Relaxed structures: I4/mmm Pt2Si(101) on I-43d Bi4Ge3O12(110)

11 cells of Pt2Si(101) on 2 of Bi4Ge3O12(110), with [1-5-1] along [001]; the film is strained by +4.1% and −3.8% in the plane and +0.1% along its normal. The learned potential PET-MAD placed the film on the substrate, for up to three pairs of terminations. DFT then relaxed up to 6 Å on each side of the interface, with the rest of the substrate held and the rest of the film rigid, and the same atoms of each slab alone.

The interface (40 Bi, 30 Ge, 120 O, 88 Pt and 44 Si atoms), relaxed in r2SCAN+rVV10:
322
Lattice="6.0437 8.5471 0 -12.0874 8.5471 0 0 0 44.8" pbc="T T F"
Bi -3.993 5.189 7.177
O -10.353 8.081 7.151
O -1.287 8.081 7.151
Bi -7.015 13.736 7.177
O -0.347 1.881 7.396
O -3.369 10.428 7.396
O -8.319 12.121 7.375
O 0.747 12.121 7.375
O -5.094 7.096 7.662
O 3.972 7.096 7.662
Bi -8.458 7.351 7.783
Bi 0.608 7.351 7.783
O -7.598 9.264 8.05
O 1.467 9.264 8.05
Ge -0.754 3.341 8.107
O -2.403 3.804 8.135
Ge -3.775 11.889 8.107
O -5.425 12.351 8.135
O 0.282 4.64 8.499
Ge -8.303 10.783 8.517
Ge 0.762 10.783 8.517
O -2.74 13.187 8.499
Bi -11.369 8.974 8.706
Bi -2.303 8.974 8.706
O -9.983 10.585 9.014
O -0.918 10.585 9.014
O -4.206 5.429 9.291
O -7.228 13.976 9.291
Ge -5.346 6.842 9.381
Ge 3.72 6.842 9.381
O -9.562 7.616 9.635
O -0.497 7.616 9.635
O -7.016 6.434 9.653
O 2.05 6.434 9.653
O -7.473 11.208 10.032
O 1.593 11.208 10.032
Bi 1.54 4.257 10.294
Bi -1.481 12.804 10.294
O -0.164 2.74 10.545
Bi -2.911 4.168 10.549
O -3.186 11.287 10.545
Bi -5.933 12.715 10.549
O -4.9 7.857 10.728
O 4.165 7.857 10.728
Ge -0.712 6.901 11.217
Ge -3.733 15.449 11.217
O -2.402 6.498 11.402
O -5.423 15.045 11.402
O 0.082 5.369 11.494
Bi -7.067 9.255 11.485
Bi 1.999 9.255 11.485
O -2.94 13.916 11.494
O -2.504 2.21 11.886
O -4.464 4.797 11.918
O -5.525 10.757 11.886
O -7.486 13.344 11.918
Ge -0.755 2.137 12.102
Ge -3.777 10.684 12.102
O -9.16 8.079 12.342
O -0.094 8.079 12.342
O -0.094 0.56 12.502
O -3.116 9.107 12.502
O 2.07 4.037 12.743
Bi -4.026 7.127 12.712
Bi 5.039 7.127 12.712
O -0.952 12.584 12.743
O -8.114 10.545 12.912
O 0.952 10.545 12.912
Ge -5.288 3.739 13.027
Ge -8.31 12.286 13.027
O -6.138 8.455 13.312
O 2.927 8.455 13.312
O -0.559 3.107 13.552
O -3.581 11.654 13.552
Bi 0.507 4.978 13.953
Bi -10.07 9.251 13.953
Bi -1.005 9.251 13.953
Bi -2.515 13.525 13.953
O -2.07 7.381 14.353
O -5.092 15.928 14.353
O -4.627 4.181 14.593
O -7.649 12.728 14.593
Ge -6.799 8.013 14.878
Ge 2.266 8.013 14.878
O -6.603 6.272 14.993
O 2.463 6.272 14.993
Bi -2.515 2.853 15.193
O -8.506 8.31 15.162
O 0.559 8.31 15.162
Bi -5.537 11.4 15.193
O -1.605 4.834 15.403
O -4.627 13.381 15.403
O 1.417 3.806 15.563
O -1.605 12.353 15.563
Ge -2.266 6.41 15.803
Ge -5.288 14.957 15.803
O -5.95 9.014 16.044
O 3.116 9.014 16.044
O -3.973 6.508 16.203
O -6.995 15.055 16.203
Bi -5.537 4.99 16.413
Bi 3.528 4.99 16.413
O -10.482 9.708 16.444
O -1.417 9.708 16.444
O -0.951 2.276 16.613
O -3.973 10.823 16.613
Ge 0.756 2.671 16.728
Ge -2.266 11.218 16.728
O -3.581 3.442 17.013
O -6.603 11.989 17.013
O -1.417 6.919 17.253
O -4.439 15.466 17.253
Bi -9.074 8.547 17.654
Bi -4.541 8.547 17.654
Bi -0.008 8.547 17.654
Bi 4.524 8.547 17.654
O -5.95 6.919 18.054
O 3.116 6.919 18.054
O 0.952 3.442 18.294
O -2.07 11.989 18.294
Ge -3.777 2.671 18.579
Ge -6.799 11.218 18.579
O -8.506 10.823 18.694
O 0.559 10.823 18.694
Bi -1.005 4.99 18.894
O -5.95 9.708 18.863
O 3.116 9.708 18.863
Bi -4.026 13.537 18.894
O -8.506 6.508 19.104
O 0.559 6.508 19.104
O -10.482 9.014 19.264
O -1.417 9.014 19.264
Ge -6.809 6.435 19.52
Ge 2.263 6.42 19.507
O -3.098 3.823 19.683
O -6.15 12.363 19.74
O -6.159 4.827 19.85
O 2.938 4.83 19.866
Bi -10.071 11.396 20.101
Bi -1.01 11.369 20.106
O 5.101 8.287 20.225
O -2.064 6.271 20.29
O -3.948 8.287 20.264
O -5.119 14.81 20.278
Ge -5.277 16.55 20.431
Ge -2.228 8 20.454
O 0.014 4.355 20.708
O -3.053 12.736 20.709
O -6.555 7.31 21.027
O 2.54 7.359 20.951
Bi -4.163 4.993 21.188
Bi 3.432 9.288 21.34
Bi -7.122 13.54 21.284
Bi -5.457 9.151 21.562
O 0.916 11.646 21.677
O -8.09 11.616 21.772
O -10.612 8.398 21.998
O -1.571 8.412 22.027
O -0.287 2.109 22.154
Ge -0.727 3.799 22.18
O -2.524 3.774 22.302
Ge -3.703 12.279 22.259
O -3.551 10.554 22.46
O -5.412 12.737 22.511
O 1.37 9.103 22.65
Bi 0.571 7.005 22.781
Bi -8.374 7.119 23.01
O -7.576 9.157 23.112
O 4.222 8.635 23.244
Ge 0.797 10.675 23.151
O -4.652 8.082 23.302
Ge -8.284 10.751 23.284
O -4.461 5.316 23.496
O -3.087 13.327 23.539
O -0.456 4.819 23.563
O -6.971 14.705 23.622
Bi 0.543 0.81 23.657
O -0.854 10.793 23.668
O -9.916 10.753 23.828
O 2.306 6.423 23.86
Bi -2.273 9.256 23.87
Ge 3.809 7.228 24.244
Bi -2.716 4.326 24.439
Ge -5.072 6.742 24.388
Bi -5.11 13.97 24.409
O -6.864 6.589 24.525
O -10.035 7.374 24.512
O -0.547 7.73 24.484
O 1.866 11.174 24.489
O -7.277 11.619 24.478
Si -7.281 11.631 26.11
Pt -0.017 7.108 26.391
Pt -7.724 5.539 26.493
Pt -3.914 6.374 26.535
Pt -10.475 8.576 26.529
Pt 1.027 11.01 26.524
Pt 3.848 7.895 26.578
Pt -2.727 10.199 26.723
Pt -1.11 3.219 26.804
Pt 2.745 3.99 26.818
Pt -6.636 9.458 26.828
Pt -5.655 13.181 26.92
Si 2.152 6.36 27.078
Si 1.099 2.354 27.186
Si -5.535 4.78 27.173
Si -1.652 5.608 27.246
Si -4.42 8.641 27.247
Si -0.532 9.394 27.228
Si 3.222 10.212 27.206
Si -8.281 7.831 27.256
Si -3.285 12.531 27.267
Si -6.095 15.615 27.299
Pt -0.538 0.857 28.149
Pt -3.359 4.069 28.142
Pt 0.519 4.911 28.134
Pt -2.209 7.859 28.144
Pt 1.625 8.65 28.117
Pt -8.842 10.202 28.143
Pt -1.07 11.797 28.144
Pt -6.081 7.083 28.17
Pt -4.931 10.964 28.2
Pt -7.78 14.146 28.22
Pt -3.845 14.836 28.161
Pt 1.091 2.55 29.712
Pt -0.547 9.505 29.734
Pt 3.305 10.284 29.713
Pt -7.141 11.825 29.728
Pt -5.494 4.847 29.755
Pt -1.661 5.625 29.764
Pt 2.184 6.428 29.756
Pt -8.251 7.959 29.752
Pt -4.393 8.708 29.759
Pt -3.275 12.595 29.767
Pt -6.036 15.709 29.765
Si 0.552 4.854 30.543
Si 1.65 8.739 30.546
Si -8.792 10.309 30.529
Si -0.54 0.97 30.553
Si -3.302 4.059 30.552
Si -6.051 7.18 30.564
Si -2.199 7.962 30.558
Si -4.97 11.065 30.555
Si -1.093 11.835 30.556
Si -7.701 14.153 30.57
Si -3.842 14.948 30.564
Pt -1.102 3.292 31.369
Pt 2.744 4.069 31.369
Pt -7.695 5.623 31.369
Pt -3.849 6.4 31.369
Pt -0.003 7.177 31.369
Pt 3.843 7.954 31.369
Pt -10.442 8.731 31.369
Pt -6.596 9.508 31.369
Pt -2.75 10.285 31.369
Pt 1.096 11.062 31.369
Pt -5.497 13.393 31.369
Pt -0.664 1.027 33.011
Pt -3.411 4.135 33.011
Pt 0.435 4.912 33.011
Pt -6.158 7.243 33.011
Pt -2.312 8.02 33.011
Pt 1.534 8.797 33.011
Pt -8.905 10.351 33.011
Pt -5.059 11.128 33.011
Pt -1.213 11.905 33.011
Pt -7.806 14.236 33.011
Pt -3.96 15.013 33.011
Si -1.216 3.344 33.817
Si 2.63 4.121 33.817
Si -7.809 5.676 33.817
Si -3.963 6.453 33.817
Si -0.117 7.23 33.817
Si 3.729 8.007 33.817
Si -10.556 8.784 33.817
Si -6.71 9.561 33.817
Si -2.864 10.338 33.817
Si 0.982 11.115 33.817
Si -5.611 13.446 33.817
Pt 0.969 2.561 34.648
Pt -5.625 4.892 34.648
Pt -1.778 5.669 34.648
Pt 2.067 6.446 34.648
Pt -8.372 8 34.648
Pt -4.526 8.777 34.648
Pt -0.68 9.554 34.648
Pt 3.166 10.331 34.648
Pt -7.273 11.885 34.648
Pt -3.427 12.662 34.648
Pt -6.174 15.77 34.648
Pt -1.214 3.386 36.218
Pt 2.632 4.163 36.218
Pt -7.807 5.717 36.218
Pt -3.961 6.494 36.218
Pt -0.115 7.271 36.218
Pt 3.731 8.048 36.218
Pt -10.554 8.825 36.218
Pt -6.708 9.602 36.218
Pt -2.862 10.379 36.218
Pt 0.984 11.156 36.218
Pt -5.609 13.487 36.218
Si 0.993 2.653 37.194
Si -5.6 4.984 37.194
Si -1.754 5.761 37.194
Si 2.092 6.538 37.194
Si -8.347 8.092 37.194
Si -4.501 8.869 37.194
Si -0.655 9.646 37.194
Si 3.191 10.423 37.194
Si -7.248 11.977 37.194
Si -3.402 12.754 37.194
Si -6.149 15.862 37.194
Pt -0.663 1.073 37.656
Pt -3.41 4.181 37.656
Pt 0.435 4.958 37.656
Pt -6.158 7.289 37.656
Pt -2.312 8.066 37.656
Pt 1.534 8.843 37.656
Pt -8.905 10.397 37.656
Pt -5.059 11.174 37.656
Pt -1.213 11.951 37.656
Pt -7.806 14.282 37.656
Pt -3.96 15.059 37.656

The strained slab of I4/mmm Pt2Si(101) alone (88 Pt and 44 Si atoms), relaxed in r2SCAN+rVV10:
132
Lattice="6.0437 8.5471 0 -12.0874 8.5471 0 0 0 24" pbc="T T F"
Pt -1.12 3.178 6.54
Pt 2.727 3.955 6.54
Pt -7.713 5.509 6.54
Pt -3.867 6.286 6.54
Pt -0.021 7.063 6.54
Pt 3.825 7.84 6.54
Pt -10.46 8.617 6.54
Pt -6.614 9.394 6.54
Pt -2.768 10.171 6.54
Pt 1.078 10.948 6.54
Pt -5.515 13.279 6.54
Si 1.071 2.379 7.029
Si -5.522 4.71 7.029
Si -1.676 5.487 7.029
Si 2.17 6.264 7.029
Si -8.269 7.818 7.029
Si -4.423 8.595 7.029
Si -0.577 9.372 7.029
Si 3.269 10.149 7.029
Si -7.17 11.703 7.029
Si -3.324 12.48 7.029
Si -6.071 15.588 7.029
Pt -0.569 0.863 7.966
Pt -3.317 3.971 7.966
Pt 0.529 4.748 7.966
Pt -6.064 7.079 7.966
Pt -2.218 7.856 7.966
Pt 1.628 8.633 7.966
Pt -8.811 10.187 7.966
Pt -4.965 10.964 7.966
Pt -1.119 11.741 7.966
Pt -7.712 14.072 7.966
Pt -3.866 14.849 7.966
Pt 1.098 2.467 9.548
Pt -5.495 4.798 9.548
Pt -1.649 5.574 9.548
Pt 2.197 6.352 9.548
Pt -8.242 7.906 9.548
Pt -4.396 8.683 9.548
Pt -0.55 9.46 9.548
Pt 3.296 10.237 9.548
Pt -7.143 11.791 9.548
Pt -3.297 12.568 9.548
Pt -6.044 15.676 9.548
Si -0.553 0.913 10.372
Si -3.3 4.021 10.372
Si 0.546 4.798 10.372
Si -6.047 7.129 10.372
Si -2.201 7.906 10.372
Si 1.645 8.683 10.372
Si -8.794 10.237 10.372
Si -4.948 11.014 10.372
Si -1.102 11.791 10.372
Si -7.695 14.122 10.372
Si -3.849 14.899 10.372
Pt -1.103 3.235 11.18
Pt 2.743 4.012 11.18
Pt -7.696 5.566 11.18
Pt -3.85 6.343 11.18
Pt -0.004 7.12 11.18
Pt 3.842 7.897 11.18
Pt -10.444 8.674 11.18
Pt -6.598 9.451 11.18
Pt -2.751 10.228 11.18
Pt 1.094 11.005 11.18
Pt -5.499 13.336 11.18
Pt -0.665 0.97 12.823
Pt -3.412 4.078 12.823
Pt 0.434 4.855 12.823
Pt -6.159 7.186 12.823
Pt -2.313 7.963 12.823
Pt 1.533 8.74 12.823
Pt -8.906 10.294 12.823
Pt -5.06 11.071 12.823
Pt -1.214 11.848 12.823
Pt -7.808 14.179 12.823
Pt -3.962 14.956 12.823
Si -1.217 3.287 13.629
Si 2.629 4.064 13.629
Si -7.81 5.618 13.629
Si -3.964 6.395 13.629
Si -0.118 7.172 13.629
Si 3.728 7.949 13.629
Si -10.557 8.726 13.629
Si -6.711 9.503 13.629
Si -2.865 10.28 13.629
Si 0.981 11.057 13.629
Si -5.613 13.388 13.629
Pt 0.967 2.503 14.46
Pt -5.626 4.834 14.46
Pt -1.78 5.611 14.46
Pt 2.066 6.388 14.46
Pt -8.373 7.942 14.46
Pt -4.527 8.719 14.46
Pt -0.681 9.496 14.46
Pt 3.165 10.273 14.46
Pt -7.274 11.827 14.46
Pt -3.428 12.604 14.46
Pt -6.175 15.712 14.46
Pt -1.215 3.329 16.03
Pt 2.631 4.106 16.03
Pt -7.808 5.66 16.03
Pt -3.962 6.437 16.03
Pt -0.116 7.214 16.03
Pt 3.73 7.991 16.03
Pt -10.555 8.768 16.03
Pt -6.709 9.544 16.03
Pt -2.863 10.322 16.03
Pt 0.983 11.099 16.03
Pt -5.61 13.43 16.03
Si 0.992 2.595 17.006
Si -5.601 4.927 17.006
Si -1.755 5.704 17.006
Si 2.091 6.481 17.006
Si -8.349 8.035 17.006
Si -4.503 8.812 17.006
Si -0.657 9.589 17.006
Si 3.189 10.366 17.006
Si -7.25 11.92 17.006
Si -3.404 12.697 17.006
Si -6.151 15.805 17.006
Pt -0.665 1.015 17.467
Pt -3.412 4.123 17.467
Pt 0.434 4.9 17.467
Pt -6.159 7.231 17.467
Pt -2.313 8.008 17.467
Pt 1.533 8.785 17.467
Pt -8.906 10.339 17.467
Pt -5.06 11.116 17.467
Pt -1.214 11.893 17.467
Pt -7.807 14.224 17.467
Pt -3.961 15.001 17.467

The interface (40 Bi, 30 Ge, 120 O, 88 Pt and 44 Si atoms), relaxed in r2SCAN+rVV10:
322
Lattice="6.0437 8.5471 0 -12.0874 8.5471 0 0 0 44.8" pbc="T T F"
O -0.522 5.05 6.734
O -3.544 13.597 6.734
O -7.763 11.281 7.247
O 1.303 11.281 7.247
Bi -5.965 10.023 7.274
Bi 3.101 10.023 7.274
O -0.042 2.118 7.62
O -3.064 10.665 7.62
Ge -0.662 3.753 7.843
Ge -3.684 12.3 7.843
Bi -8.584 6.662 8.165
Bi 0.481 6.662 8.165
O -2.263 3.193 8.413
O -5.285 11.74 8.413
O -4.733 8.471 8.551
O 4.332 8.471 8.551
O -7.407 9.155 8.669
O 1.658 9.155 8.669
Ge -8.295 10.718 8.795
Ge 0.77 10.718 8.795
O 0.114 4.722 9.17
O -9.969 10.768 9.215
O -0.903 10.768 9.215
O -2.908 13.269 9.17
Bi 0.384 0.941 9.331
O -4.045 5.794 9.275
O -6.779 6.306 9.336
O 2.286 6.306 9.336
Bi -2.638 9.488 9.331
O -7.066 14.341 9.275
Ge -5.174 7.072 9.54
Ge 3.891 7.072 9.54
O -9.667 7.506 9.828
O -0.602 7.506 9.828
O -7.663 11.444 10.271
O 1.403 11.444 10.271
Bi -3.069 4.375 10.501
Bi -6.091 12.922 10.501
Bi 1.683 4.273 10.655
Bi -1.339 12.82 10.655
O 0.12 2.567 10.911
O -2.902 11.114 10.911
O -5.152 7.711 11.192
O 3.914 7.711 11.192
Ge -0.724 6.911 11.491
Ge -3.746 15.458 11.491
O -2.399 6.494 11.725
O -5.42 15.042 11.725
O 0.231 5.469 11.812
Bi -7.014 9.281 11.784
Bi 2.051 9.281 11.784
O -2.791 14.016 11.812
O -2.442 2.236 11.98
O -5.464 10.783 11.98
O -4.487 4.805 12.182
O -7.509 13.352 12.182
Ge -0.755 2.137 12.398
Ge -3.777 10.684 12.398
O -9.16 8.079 12.638
O -0.094 8.079 12.638
O -0.094 0.56 12.798
O -3.116 9.107 12.798
O 2.07 4.037 13.039
Bi -4.026 7.127 13.008
Bi 5.039 7.127 13.008
O -0.952 12.584 13.039
O -8.114 10.545 13.208
O 0.952 10.545 13.208
Ge -5.288 3.739 13.323
Ge -8.31 12.286 13.323
O -6.138 8.455 13.608
O 2.927 8.455 13.608
O -0.559 3.107 13.848
O -3.581 11.654 13.848
Bi 0.507 4.978 14.248
Bi -10.07 9.251 14.248
Bi -1.005 9.251 14.248
Bi -2.515 13.525 14.248
O -2.07 7.381 14.649
O -5.092 15.928 14.649
O -4.627 4.181 14.889
O -7.649 12.728 14.889
Ge -6.799 8.013 15.174
Ge 2.266 8.013 15.174
O -6.603 6.272 15.289
O 2.463 6.272 15.289
Bi -2.515 2.853 15.489
O -8.506 8.31 15.458
O 0.559 8.31 15.458
Bi -5.537 11.4 15.489
O -1.605 4.834 15.699
O -4.627 13.381 15.699
O 1.417 3.806 15.858
O -1.605 12.353 15.858
Ge -2.266 6.41 16.099
Ge -5.288 14.957 16.099
O -5.95 9.014 16.339
O 3.116 9.014 16.339
O -3.973 6.508 16.499
O -6.995 15.055 16.499
Bi -5.537 4.99 16.709
Bi 3.528 4.99 16.709
O -10.482 9.708 16.74
O -1.417 9.708 16.74
O -0.951 2.276 16.909
O -3.973 10.823 16.909
Ge 0.756 2.671 17.024
Ge -2.266 11.218 17.024
O -3.581 3.442 17.309
O -6.603 11.989 17.309
O -1.417 6.919 17.549
O -4.439 15.466 17.549
Bi -9.074 8.547 17.949
Bi -4.541 8.547 17.949
Bi -0.008 8.547 17.949
Bi 4.524 8.547 17.949
O -5.95 6.919 18.35
O 3.116 6.919 18.35
O 0.952 3.442 18.59
O -2.07 11.989 18.59
Ge -3.777 2.671 18.875
Ge -6.799 11.218 18.875
O -8.506 10.823 18.99
O 0.559 10.823 18.99
Bi -1.005 4.99 19.19
O -5.95 9.708 19.159
O 3.116 9.708 19.159
Bi -4.026 13.537 19.19
O -8.506 6.508 19.4
O 0.559 6.508 19.4
O -10.482 9.014 19.559
O -1.417 9.014 19.559
Ge -6.801 6.368 19.765
Ge 2.252 6.413 19.788
O -3.073 3.792 20.014
O -6.059 12.298 20.023
O -6.144 4.813 20.177
O 2.878 4.852 20.2
Bi 2.025 2.87 20.395
O -3.947 8.384 20.431
Bi -1 11.405 20.41
O 5.092 8.371 20.481
O -2.031 6.29 20.588
O -5.032 14.869 20.566
Ge -11.332 8.027 20.733
Ge -2.252 8.007 20.731
O -0.172 4.046 20.937
O -3.103 12.754 21.005
O -6.593 7.328 21.25
O 2.394 7.415 21.281
Bi -5.518 9.362 21.57
Bi 3.559 9.392 21.635
Bi -4.018 4.985 21.698
Bi -7.019 13.569 21.658
O 1.146 11.56 21.928
O -8.044 11.675 21.922
O -1.643 8.373 22.349
O -10.788 8.389 22.38
O -7.935 9.176 22.537
Ge -0.802 3.905 22.568
Bi -8.381 7.099 22.63
Ge -3.803 12.465 22.603
O -0.677 2.131 22.828
Bi 0.755 7.216 22.841
O -3.717 10.684 22.756
O -2.446 4.247 22.929
O -5.461 12.829 22.872
O -4.594 8.177 23.169
O 1.532 9.207 23.232
O 4.427 8.173 23.297
Ge -8.35 10.672 23.309
O -1.001 10.826 23.43
O 0.316 4.933 23.454
Ge 0.778 10.764 23.452
O -8.123 13.789 23.605
O -5.297 5.395 23.666
O -2.772 13.38 23.68
O -10.043 10.83 23.807
Bi -2.6 9.404 24.007
Bi 0.35 0.758 24.071
Ge -5.438 7.034 24.204
Ge 3.809 6.818 24.25
O -7.168 7.275 24.353
O 2.062 6.877 24.564
O -7.401 10.865 24.761
O 1.06 11.56 24.966
Bi -1.034 12.756 25.037
Bi 1.76 4.243 25.069
O -7.069 15.551 25.586
O -4.538 7.473 25.7
Si -7.718 10.817 26.386
Pt -3.974 2.872 26.884
Pt -0.111 3.712 27.038
Pt 4.709 8.728 27.003
Pt -1.832 10.714 27.011
Pt -2.708 6.68 27.052
Pt 0.923 7.561 27.148
Si -6.774 14.741 27.078
Pt -9.37 9.29 27.199
Pt -8.327 12.986 27.203
Pt -4.601 13.803 27.22
Pt -6.781 5.96 27.296
Si -5.063 7.593 27.319
Pt -5.769 9.948 27.326
Si 0.483 1.472 27.645
Si -2.359 4.404 27.609
Si -9.009 6.884 27.649
Si -1.256 8.417 27.57
Si -4.011 11.452 27.62
Si 2.52 9.205 27.665
Si 1.539 5.298 27.832
Si -0.116 12.197 27.824
Pt 3.268 6.843 28.511
Pt -3.468 9.03 28.501
Pt -5.208 16.164 28.46
Pt -1.854 2.22 28.597
Pt -4.497 5.228 28.558
Pt -0.704 5.956 28.62
Pt -7.304 8.283 28.614
Pt 0.365 9.905 28.576
Pt -6.238 12.213 28.647
Pt -2.418 12.947 28.643
Pt 2.073 2.944 28.662
Pt 0.337 1.286 30.148
Pt -1.296 8.268 30.148
Pt -2.398 4.395 30.201
Pt 1.475 5.194 30.225
Pt -9.034 6.729 30.159
Pt -5.138 7.483 30.16
Pt 2.555 9.049 30.167
Pt -7.879 10.577 30.178
Pt -4.045 11.324 30.163
Pt -0.189 12.163 30.22
Pt -6.774 14.488 30.155
Si 3.146 6.724 30.949
Si -3.499 9.03 30.945
Si -5.154 16.045 30.926
Si -1.843 2.047 30.992
Si -4.593 5.189 30.974
Si -0.747 5.944 31.002
Si -7.342 8.269 30.971
Si 0.352 9.808 30.992
Si -10.057 11.341 31.004
Si -6.247 12.135 30.975
Si -2.426 12.925 31.001
Pt -0.196 3.604 31.796
Pt -6.789 5.935 31.796
Pt -2.943 6.712 31.796
Pt 0.903 7.489 31.796
Pt 4.749 8.266 31.796
Pt -9.536 9.043 31.796
Pt -5.69 9.82 31.796
Pt -1.844 10.597 31.796
Pt 2.002 11.374 31.796
Pt -8.437 12.928 31.796
Pt -4.591 13.705 31.796
Pt -1.733 1.984 33.438
Pt -4.48 5.092 33.438
Pt -0.634 5.869 33.438
Pt 3.212 6.646 33.438
Pt -7.227 8.2 33.438
Pt -3.381 8.977 33.438
Pt 0.465 9.754 33.438
Pt -9.974 11.308 33.438
Pt -6.128 12.085 33.438
Pt -2.282 12.862 33.438
Pt -5.029 15.97 33.438
Si -0.082 3.552 34.244
Si -6.675 5.883 34.244
Si -2.829 6.66 34.244
Si 1.017 7.437 34.244
Si 4.863 8.214 34.244
Si -9.422 8.991 34.244
Si -5.576 9.768 34.244
Si -1.73 10.545 34.244
Si 2.116 11.322 34.244
Si -8.323 12.876 34.244
Si -4.477 13.653 34.244
Pt 0.481 1.227 35.075
Pt -2.266 4.336 35.075
Pt 1.58 5.113 35.075
Pt -8.859 6.667 35.075
Pt -5.013 7.444 35.075
Pt -1.167 8.221 35.075
Pt 2.679 8.998 35.075
Pt -7.76 10.552 35.075
Pt -3.914 11.329 35.075
Pt -0.068 12.106 35.075
Pt -6.662 14.437 35.075
Pt -0.084 3.51 36.645
Pt -6.677 5.841 36.645
Pt -2.831 6.618 36.645
Pt 1.015 7.395 36.645
Pt 4.861 8.172 36.645
Pt -9.424 8.949 36.645
Pt -5.578 9.726 36.645
Pt -1.732 10.503 36.645
Pt 2.114 11.28 36.645
Pt -8.325 12.834 36.645
Pt -4.479 13.611 36.645
Si 0.457 1.135 37.621
Si -2.29 4.243 37.621
Si 1.556 5.02 37.621
Si -8.884 6.574 37.621
Si -5.038 7.351 37.621
Si -1.192 8.128 37.621
Si 2.654 8.905 37.621
Si -7.785 10.459 37.621
Si -3.939 11.236 37.621
Si -0.093 12.013 37.621
Si -6.686 14.344 37.621
Pt -1.733 1.939 38.083
Pt -4.48 5.047 38.083
Pt -0.634 5.824 38.083
Pt 3.212 6.601 38.083
Pt -7.227 8.155 38.083
Pt -3.381 8.932 38.083
Pt 0.465 9.709 38.083
Pt -9.974 11.263 38.083
Pt -6.128 12.04 38.083
Pt -2.282 12.817 38.083
Pt -5.029 15.925 38.083
